Relaxed crystal structures

RaSn3O4 (P-62c), relaxed in r2SCAN:
{"group": "P-62c", "cell": {"a": 7.834, "c": 6.13}, "sites": [["Ra", "2c", "1/3", "2/3", 0.25], ["Sn", "6h", 0.349, 0.1612, 0.25], ["O", "2d", "2/3", "1/3", 0.25], ["O", "6g", 0.3796, 0, 0]]}

BaSi3O4 (P-62c), relaxed in r2SCAN:
{"group": "P-62c", "cell": {"a": 7.201, "c": 5.432}, "sites": [["Ba", "2c", "1/3", "2/3", 0.25], ["Si", "6h", 0.349, 0.1511, 0.25], ["O", "2d", "2/3", "1/3", 0.25], ["O", "6g", 0.3504, 0, 0]]}
